Relaxed crystal structures

ErCuW2O8 (P-1), relaxed in r2SCAN:
{"group": "P-1", "cell": {"a": 5, "b": 5.997, "c": 5.982, "alpha": 109.71, "beta": 91.67, "gamma": 113.66}, "sites": [["Er", "1a", 0, 0, 0], ["Cu", "1f", 0.5, 0, 0.5], ["W", "2i", 0.2437, 0.4808, 0.6731], ["O", "2i", 0.0054, 0.2538, 0.7901], ["O", "2i", 0.0334, 0.6953, 0.6705], ["O", "2i", 0.4554, 0.2955, 0.525], ["O", "2i", 0.4869, 0.2628, 0.0689]]}

Ce2AuO2 (I4/mmm), relaxed in r2SCAN:
{"group": "I4/mmm", "cell": {"a": 4.006, "c": 12.565}, "sites": [["Ce", "4e", 0, 0, 0.3462], ["Au", "2a", 0, 0, 0], ["O", "4d", 0, 0.5, 0.25]]}

La4Au2O (Cmce), relaxed in r2SCAN:
{"group": "Cmce", "cell": {"a": 7.085, "b": 15.109, "c": 7.124}, "sites": [["La", "8e", 0.25, 0.0167, 0.25], ["La", "8f", 0, 0.1824, 0.9504], ["Au", "8f", 0, 0.1268, 0.5236], ["O", "4a", 0, 0, 0]]}

La4Au2O (Fd-3m), relaxed in r2SCAN:
{"group": "Fd-3m", "origin": 2, "cell": {"a": 14.241}, "sites": [["La", "48f", 0.3069, 0.125, 0.125], ["La", "16d", 0.5, 0.5, 0.5], ["Au", "32e", 0.2762, 0.2762, 0.2762], ["O", "16c", 0, 0, 0]]}

Cu2MoO4 (P-1), relaxed in r2SCAN:
{"group": "P-1", "cell": {"a": 5.081, "b": 6.128, "c": 6.741, "alpha": 79.96, "beta": 89.95, "gamma": 107.11}, "sites": [["Cu", "1e", 0.5, 0.5, 0], ["Cu", "1g", 0, 0.5, 0.5], ["Cu", "2i", 0.7918, 0.05, 0.3971], ["Mo", "2i", 0.1934, 0.8644, 0.1262], ["O", "2i", -0.0522, 0.595, 0.2344], ["O", "2i", 0.9554, 0.0809, 0.1429], ["O", "2i", 0.4788, 0.784, 0.0243], ["O", "2i", 0.3548, 0.972, 0.3447]]}
